Relaxed structures: amorphous Zn67W20Ge13 oxide

A learned potential made each cell by melting and quenching, and DFT then relaxed it at 0 K.

A cell of the glass, with its volume free (Ge5O60W8Zn26), relaxed in r2SCAN+rVV10:
99
Lattice="10.8366 0 0 0 10.8366 0 0 0 10.8366" pbc="T T T"
O 1.896 2.319 0.111
O 3.235 6.484 0.08
W 3.725 2.426 0.561
Zn 1.962 4.872 0.722
O 5.845 10.368 0.69
O 7.531 6.513 0.827
Ge 2.226 7.756 0.834
Zn 1.314 0.645 1.168
O 8.42 0.084 1.267
O 0.148 4.286 1.323
O 0.859 6.755 1.287
O 3.289 0.75 1.426
O 5.359 2.33 1.462
Zn 9.974 2.636 1.495
O 8.155 3.597 1.523
O 3.418 3.965 1.589
Zn 6.587 0.9 1.935
O 2.985 8.649 2.123
Zn 4.848 9.335 2.077
O 10.632 1.002 2.385
O 5.68 7.646 2.436
O 0.105 9.235 2.36
W 7.17 6.709 2.529
W 9.321 9.96 2.531
O 8.314 8.439 2.562
Zn 10.767 5.4 2.785
Zn 4.918 3.855 2.909
O 6.43 4.988 2.891
O 8.82 5.849 3.312
Zn 3.886 0.853 3.411
Zn 1.771 9.331 3.45
O 5.556 10.669 3.39
O 7.389 1.914 3.506
W 8.022 3.635 3.46
O 9.76 3.367 3.739
O 2.16 0.295 4.024
Zn 0.477 1.522 4.112
O 4.442 2.577 4.232
O 8.976 10.486 4.211
O 0.564 5.78 4.502
Zn 7.016 0.27 4.729
O 6.88 7.045 4.693
O 7.491 4.071 5.138
Zn 9.558 6.421 5.052
O 1.118 8.626 5.13
O 1.057 2.879 5.276
O 3.097 6.69 5.409
Ge 0.64 4.515 5.725
Zn 10.189 9.457 5.696
O 0.164 0.358 5.887
Zn 2.198 0.019 6.014
Ge 4.795 2.387 5.951
O 9.146 7.979 6.091
O 3.488 9.326 6.136
O 7.027 9.605 6.098
O 6.12 1.229 6.275
W 7.074 7.723 6.32
W 2.324 7.857 6.374
O 9.918 4.954 6.528
O 3.473 1.362 6.594
Zn 5.156 10.081 6.67
O 4.763 3.841 6.841
O 8.88 2.031 6.926
O 1.929 4.572 6.92
Zn 2.258 2.727 7.034
Zn 8.205 4.074 6.976
O 5.523 7.734 7.139
O 0.82 7.046 7.192
Ge 10.319 1.173 7.314
O 7.785 6.389 7.447
O 1.47 9.667 7.784
Zn 7.216 1.619 7.9
Zn 9.786 6.559 7.902
O 0.801 1.995 8.106
O 3.161 7.193 8.212
Zn 1.833 5.777 8.368
O 9.899 10.613 8.366
O 5.014 10.43 8.544
O 7.242 3.473 8.616
Zn 5.391 4.079 8.604
O 10.257 8.041 9.319
O 7.306 8.563 9.329
W 0.471 9.461 9.259
O 5.545 5.828 9.434
O 7.325 0.477 9.46
Ge 4.305 7.043 9.537
O 9.064 5.535 9.616
Zn 7.398 6.588 9.574
Zn 0.519 3.044 9.699
O 4.324 2.782 9.76
O 1.105 4.879 9.792
W 6.151 9.862 9.787
Zn 9.12 0.6 10.215
Zn 8.256 3.81 10.293
O 4.846 8.476 10.328
O 1.885 8.823 10.317
O 9.652 2.429 10.354
O 0.143 10.675 10.64
Zn 10.45 5.814 10.833

A cell of the glass, with its volume free (Ge5O61W8Zn27), relaxed in r2SCAN+rVV10:
101
Lattice="10.8704 0 0 0 10.8704 0 0 0 10.8704" pbc="T T T"
O 2.888 0.109 0.033
O 2.933 8.35 0.098
O 8.28 9.118 0.078
Zn 9.958 10.182 0.31
O 5.412 10.092 0.453
O 5.168 2.313 0.581
O 3.611 5.2 0.8
Zn 1.568 4.966 0.865
O 1.903 2.849 1.043
O 7.066 4.145 1.077
O 9.193 6.033 1.309
O 5.464 7.131 1.308
Zn 7.043 10.294 1.324
O 10.818 0.773 1.522
Zn 3.684 9.793 1.495
Zn 8.73 7.853 1.62
O 10.338 8.898 1.935
O 9.597 3.136 2.031
O 8.175 0.763 2.113
W 8.473 4.524 2.063
W 4.467 5.978 2.253
Zn 4.991 2.44 2.479
O 2.005 9.53 2.467
O 7.434 8.808 2.603
Ge 1.732 2.988 2.783
O 1.512 4.722 2.781
W 9.71 1.239 2.9
O 3.159 6.874 3.006
O 4.923 4.372 3.094
O 4.649 9.404 3.224
W 0.542 9.266 3.409
Ge 6.08 8.397 3.597
O 0.57 2.049 3.691
O 3.204 2.427 3.685
O 7.849 4.72 3.689
O 5.979 1.345 3.778
O 5.773 6.696 3.837
O 10.019 10.571 3.913
O 0.602 7.667 4.149
Zn 1.655 5.987 4.259
O 8.954 2.111 4.463
Zn 3.305 9.176 4.622
O 10.751 4.957 4.832
O 1.558 10.223 4.849
Ge 5.822 0.08 4.997
Zn 2.411 1.144 4.951
Zn 7.174 2.497 5.017
Zn 4.115 3.785 5.046
O 6.501 9.303 5.081
Zn 6.582 5.556 5.304
O 3.074 5.373 5.458
O 4.148 0.033 5.578
Zn 10.145 2.124 5.948
O 5.954 3.678 5.856
O 8.371 6.097 6.024
O 3.073 8.114 6.112
O 7.024 0.706 6.175
W 9.902 5.265 6.339
O 1.065 1.641 6.392
Ge 3.773 6.605 6.548
O 10.185 9.371 6.548
Zn 8.556 10.287 6.51
O 3.487 2.609 6.716
O 5.533 6.453 6.671
Zn 0.838 10.46 6.779
O 9.553 3.676 7.136
O 0.091 6.316 7.323
O 9.392 1.107 7.502
Zn 4.04 10.605 7.49
Zn 5.369 2.921 7.649
O 1.475 4.169 7.703
W 2.025 2.532 7.876
Zn 10.433 8.129 7.909
O 2.181 0.033 8.114
O 7.639 9.628 8.218
Zn 6.882 0.505 8.27
O 3.503 6.198 8.252
O 5.096 1.082 8.462
Zn 5.509 5.95 8.582
O 7.451 2.326 8.747
Zn 1.703 6.07 8.743
O 1.359 8.16 8.695
O 4.023 9.288 8.887
O 0.419 2.106 9.091
W 9.375 2.178 9.064
O 9.144 7.268 9.099
O 5.408 4.154 9.194
O 2.964 2.549 9.412
Ge 7.796 8.355 9.398
O 6.375 7.365 9.587
W 2.262 9.428 9.639
O 9.228 3.828 9.913
Zn 9.763 5.666 10.038
O 0.631 10.212 10.124
Zn 4.615 0.785 10.327
O 9.114 0.982 10.326
Zn 6.67 3.148 10.322
O 0.745 5.724 10.309
Zn 4.966 8.326 10.49
Zn 4.008 3.686 10.558
Zn 1.323 1.292 10.865

A cell of the glass, with its volume free (Ge5O60W8Zn26), relaxed in r2SCAN+rVV10:
99
Lattice="10.7717 0 0 0 10.7717 0 0 0 10.7717" pbc="T T T"
O 7.904 4.011 0.087
O 1.023 8.518 0.119
Zn 6.744 5.695 0.298
W 0.574 6.71 0.286
O 5.161 6.851 0.802
Zn 3.313 4.431 0.873
O 9.13 9.697 0.946
Zn 7.715 8.494 1.043
W 4.557 8.497 1.082
O 6.009 9.51 1.129
O 1.671 5.648 1.252
O 4.773 1.908 1.429
O 0.041 0.654 1.577
Zn 2.824 1.345 1.699
Zn 0.303 2.584 1.658
O 10.204 7.099 1.693
O 3.254 10.093 1.668
Zn 0.126 9.357 1.776
O 2.112 3.128 1.865
Zn 8 3.606 1.967
O 7.549 1.705 2.132
O 6.825 5.123 2.165
Zn 8.975 0.436 2.296
O 9.768 3.594 2.649
O 3.956 5.029 2.591
Ge 5.898 1.615 2.701
O 7.633 7.857 2.867
O 3.891 8.163 2.866
Zn 2.007 4.656 3.189
Ge 5.518 4.879 3.285
Zn 9.363 6.54 3.358
O 1.197 9.033 3.409
W 2.85 9.686 3.48
O 2.625 0.733 3.65
O 5.654 0.244 3.751
O 5.836 3.116 3.774
O 0.306 5.443 3.969
O 8.663 10.409 4.055
Ge 7.728 8.917 4.235
W 9.934 3.801 4.532
O 8.469 5.139 4.461
O 0.505 2.589 4.603
O 5.597 5.72 4.837
O 8.954 7.818 5.011
Zn 2.485 2.283 5.135
O 8.578 2.613 5.074
O 2.601 4.258 5.058
O 3.736 9.59 5.119
O 6.478 9.2 5.423
Zn 6.663 2.76 5.524
Zn 8.788 0.728 5.612
W 5.287 0.046 5.747
O 4.448 1.631 5.673
Zn 3.911 5.509 5.74
Zn 1.197 5.724 5.723
Zn 7.284 5.722 5.863
O 0.035 9.326 6.209
O 10.428 4.481 6.256
O 6.908 0.911 6.436
O 2.715 6.935 6.376
O 1.962 0.798 6.471
Ge 9.539 8.018 6.655
O 6.453 4.043 6.919
O 10.085 0.993 6.981
Zn 3.832 8.455 6.973
O 10.746 6.87 7.214
Zn 10.573 2.862 7.329
O 8.094 6.745 7.335
O 4.696 10.217 7.305
W 0.785 10.583 7.294
O 3.923 4.67 7.538
O 8.639 9.096 7.736
O 5.541 7.634 7.767
Zn 1.687 7.364 8.042
O 2.054 9.269 7.992
O 1.491 3.124 8.143
Zn 9.568 5.504 8.124
O 9.007 3.677 8.268
W 5.362 4.022 8.407
Zn 7.076 0.83 8.452
W 7.075 8.151 8.508
Zn 2.345 4.618 8.841
O 5.697 2.218 8.855
O 6.652 9.794 9.015
O 0.498 0.166 9.135
O 6.13 5.326 9.264
O 1.923 6.311 9.57
O 8.432 1.339 9.703
Zn 1.358 2.033 9.67
Ge 8.94 3.033 9.884
O 3.948 3.812 9.956
O 10.106 6.004 9.966
Zn 2.273 9.892 10.003
O 7.471 7.433 10.141
O 3.815 8.769 10.248
Zn 4.448 1.822 10.278
O 2.739 0.986 10.43
Zn 9.834 0.232 10.485
O 10.559 2.835 10.546

A cell of the glass, with its volume free (Ge5O61W8Zn27), relaxed in r2SCAN+rVV10:
101
Lattice="11.0734 0 0 0 11.0734 0 0 0 11.0734" pbc="T T T"
W 0.454 3.1 0.02
Zn 3.776 3.699 0.041
O 5.818 7.283 0.204
O 1.132 7.083 0.279
O 8.575 6.153 0.665
W 7.5 7.586 0.719
Zn 4.435 6.137 0.872
O 0.202 9.52 1.06
O 2.78 9.549 1.099
O 10.159 3.091 1.344
O 1.447 4.092 1.33
O 8.771 0.305 1.389
Zn 10.655 0.321 1.37
Zn 7.377 1.778 1.56
O 4.668 4.326 1.594
Zn 1.292 5.954 1.89
O 7.795 3.593 2.025
O 7.769 8.767 2.103
O 3.157 6.522 2.297
Zn 2.365 10.96 2.452
O 0.888 1.04 2.62
O 6.609 6.609 2.594
Zn 6.269 4.577 2.729
Zn 3.461 8.341 2.68
O 4.143 0.389 2.769
Zn 1.385 2.899 2.939
Zn 0.154 8.8 2.895
O 0.137 6.886 3.145
Zn 8.497 10.539 3.116
O 6.713 0.955 3.225
W 9.341 3.344 3.234
O 5.195 9.029 3.165
Zn 3.511 4.951 3.478
O 10.944 4.07 3.641
O 2.031 9.33 3.588
O 9.48 1.655 3.761
W 5.47 10.842 3.782
O 2.926 3.185 3.945
W 6.895 7.899 3.911
O 10.131 9.936 4.037
Zn 11.011 0.527 4.366
O 5.255 4.95 4.365
O 8.565 7.568 4.37
O 7.158 9.797 4.358
O 8.332 4.031 4.521
Ge 0.407 6.426 4.837
O 2.028 5.786 4.906
O 5.964 7.512 5.371
Zn 1.904 9.294 5.394
O 4.861 11.008 5.436
O 1.326 1.113 5.473
Zn 2.24 2.946 5.621
Zn 9.614 8.709 5.616
O 10.22 5.68 5.766
O 0.449 7.995 5.787
O 6.037 2.661 5.89
Ge 5.515 4.338 5.972
Zn 7.957 3.177 6.317
O 8.464 1.258 6.395
Zn 2.494 5.469 6.741
Zn 5.185 1.225 6.859
O 6.898 5.007 6.851
O 8.521 7.445 6.952
Ge 1.78 0.596 7.099
O 4.147 4.455 7.081
O 1.947 9.926 7.137
O 9.674 10.014 7.077
O 1.595 3.769 7.222
Zn 6.595 7.907 7.19
O 3.286 1.47 7.331
O 6.94 9.837 7.333
O 9.355 3.995 7.446
W 9.395 5.946 7.524
W 8.261 11.016 7.576
O 2.629 7.062 7.754
Zn 10.989 3.152 7.865
Zn 0.992 8.181 7.859
O 0.487 1.254 8.097
O 6.56 1.176 8.282
O 10.865 6.59 8.261
Zn 3.161 3.166 8.4
O 5.469 7.004 8.466
Zn 6.418 5.272 8.74
O 8.329 5.881 9.043
Ge 3.811 6.97 9.062
O 8.928 0.26 9.297
Zn 10.87 0.031 9.393
O 0.669 9.388 9.516
Ge 6.212 2.141 9.716
O 4.53 2.59 9.711
O 7.02 3.713 9.87
O 10.452 3.897 9.891
O 3.146 8.336 9.99
O 2.027 3.231 10.133
O 3.784 5.58 10.126
Zn 8.642 4.596 10.543
O 8.011 8.765 10.537
O 0.335 1.271 10.888
Zn 7.911 10.66 10.869
W 1.592 8.747 11.012
O 6.588 1.064 11.051

A cell of the glass, with its volume free (Ge5O60W8Zn26), relaxed in r2SCAN+rVV10:
99
Lattice="11.0121 0 0 0 11.0121 0 0 0 11.0121" pbc="T T T"
Zn 5.519 5.173 0.093
Zn 0.422 9.889 0.154
O 9.644 10.986 0.322
Zn 7.13 2.404 0.356
O 10.81 2.732 0.623
O 7.804 8.695 0.6
O 6.96 0.479 0.897
O 3.809 0.097 1.128
Zn 4.327 1.993 1.053
W 8.273 10.335 1.173
O 2.507 2.767 1.299
Zn 7.987 5.063 1.533
Zn 10.555 6.896 1.511
O 5.021 8.54 1.466
O 10.898 8.726 1.55
O 8.041 3.138 1.9
O 6.165 5.748 1.931
Zn 10.036 3.47 2.137
Zn 6.547 7.788 2.31
Ge 4.19 9.879 2.272
O 9.74 5.359 2.456
O 5.097 2.237 2.838
O 2.783 8.995 2.863
O 8.581 10.234 2.986
Zn 0.909 9.351 3.056
O 8.256 7.521 3.179
O 0.595 0.292 3.338
O 5.311 10.49 3.498
O 3.824 5.455 3.555
Ge 5.579 5.492 3.62
Zn 7.761 2.755 3.759
O 9.829 2.596 3.923
Zn 3.423 7.459 3.901
Zn 8.802 5.777 4.091
Ge 8.922 8.85 4.139
O 5.714 7.161 4.235
W 5.238 1.29 4.321
O 6.961 4.564 4.315
O 10.63 8.644 4.344
O 2.434 3.322 4.441
O 1.526 6.319 4.439
O 7.077 1.125 4.602
W 10.711 1.133 4.614
O 3.619 0.612 5.027
W 2.418 4.919 5.22
O 9.548 0.05 5.358
O 5.185 2.678 5.489
O 3.137 8.375 5.541
Zn 0.177 7.243 5.612
O 7.909 8.933 5.585
O 9.54 6.245 5.707
O 0.798 1.604 5.91
Zn 2.669 2.004 5.908
Zn 6.681 7.396 5.935
Zn 3.799 10.02 6.106
Zn 7.577 10.851 6.077
O 3.88 5.357 6.216
Zn 6.423 3.83 6.406
O 1.23 4.616 6.536
O 8.337 3.271 6.782
O 5.665 10.52 6.781
Zn 3.636 7.178 6.885
O 6.816 5.653 7.003
Zn 8.791 5.432 7.218
O 0.213 8.363 7.182
O 3.242 2.736 7.535
O 5.404 7.885 7.455
O 8.241 0.632 7.736
O 2.501 10.07 7.728
Zn 0.64 3.699 8.084
W 8.871 2.222 8.208
O 5.898 2.753 8.18
Zn 9.487 8.75 8.171
Ge 5.938 9.477 8.175
O 10.635 1.977 8.287
O 2.338 7.154 8.306
Zn 5.617 6.085 8.419
W 1.551 8.755 8.491
O 9.86 4.442 8.614
O 7.586 9.109 8.668
O 9.019 6.933 8.778
W 4.327 3.038 8.918
O 4.274 4.839 9.167
O 10.987 9.259 9.409
O 1.735 3.462 9.643
O 4.975 9.813 9.576
O 8.231 2.529 9.835
Ge 9.624 5.656 9.882
O 3.711 1.674 10.007
Zn 7.487 7.559 10.004
O 5.634 6.878 10.212
Zn 3.338 10.777 10.195
O 2.437 8.949 10.261
Zn 4.312 8.246 10.632
O 1.39 0.542 10.696
O 8.045 5.577 10.724
O 10.952 5.973 10.9
W 1.406 2.335 11.007
O 5.418 3.28 10.992

A cell of the glass, with its volume free (Ge6O59W7Zn26), relaxed in r2SCAN+rVV10:
98
Lattice="10.7954 0 0 0 10.7954 0 0 0 10.7954" pbc="T T T"
O 5.737 10.524 0.063
O 9.355 7.142 0.205
Zn 9.161 0.99 0.447
O 0.05 4.481 0.449
O 6.747 7.942 0.41
Zn 2.843 6.416 0.509
O 0.056 1.808 0.631
Zn 10.312 8.749 0.7
O 1.341 9.296 0.729
O 2.489 3.213 0.85
O 5.698 2.321 1.364
O 4.27 5.594 1.622
O 4.23 8.53 1.575
O 3.192 0.679 1.74
W 5.416 4.151 1.673
W 2.824 9.74 1.675
Zn 6.084 0.489 1.785
Zn 8.205 7.318 1.806
O 8.059 0.401 1.88
Ge 0.313 5.033 2.09
O 1.717 6.115 2.17
O 6.824 4.609 2.639
O 9.623 8.823 2.558
Zn 2.571 2.366 2.684
O 9.789 5.953 2.854
Zn 5.444 7.987 3.047
O 4.157 3.538 3.121
O 0.817 3.629 3.05
Ge 9.082 10.448 3.075
O 5.69 10.047 3.204
O 10.478 0.678 3.27
O 2.278 9.428 3.314
Zn 3.089 5.466 3.383
O 7.188 7.29 3.413
Zn 8.222 5.238 3.941
Zn 9.984 7.492 4.138
O 9.157 3.422 4.206
O 4.526 6.671 4.217
Zn 0.829 10.376 4.308
O 1.763 1.771 4.47
Zn 5.266 2.728 4.488
O 8.251 10.103 4.579
O 6.752 1.519 4.728
W 0.071 2.736 4.69
Ge 6.515 10.561 4.658
O 4.264 1.064 4.862
O 0.216 8.699 5.194
O 2.914 5.165 5.393
O 8.701 6.546 5.436
Zn 7.151 7.736 5.441
Zn 8.299 2.167 5.55
O 5.751 4.319 5.531
O 10.194 1.492 5.8
W 4.596 5.674 5.822
O 0.491 3.987 5.853
O 6.119 9.405 5.875
O 1.812 10.364 6.015
W 3.037 0.947 6.152
O 5.534 7.053 6.567
Ge 1.269 8.59 6.649
O 2.661 2.486 6.931
O 0.843 6.868 6.971
Zn 9.723 6.719 7.059
Zn 4.713 8.902 7.106
O 8.123 2.913 7.327
O 3.986 0.1 7.419
O 2.893 8.272 7.414
Zn 0.395 4.027 7.738
O 8.841 0.278 7.796
O 4.007 5.294 7.758
Zn 8.007 4.635 8.043
Zn 2.327 6.294 8.133
O 8.854 8.225 8.086
O 0.572 9.433 8.161
Zn 3.529 3.466 8.411
O 9.82 5.274 8.373
Ge 8.974 1.887 8.49
Ge 9.636 9.706 8.557
O 7.026 6.002 8.677
O 5.874 8.901 8.71
O 10.574 2.485 8.804
O 4.798 2.256 9.04
O 1.79 4.113 9.116
Zn 5.276 5.758 9.261
Zn 3.929 0.637 9.459
Zn 1.985 8.78 9.458
Zn 7.991 7.313 9.613
O 2.104 1.366 9.673
O 1.571 6.897 9.883
O 8.078 2.035 9.999
Zn 10.624 5.969 10.013
O 4.282 7.185 10.098
Zn 6.248 2.455 10.15
O 3.498 9.694 10.222
O 9.577 10.069 10.267
W 1.247 2.717 10.447
W 5.335 8.786 10.38
O 5.793 4.43 10.68
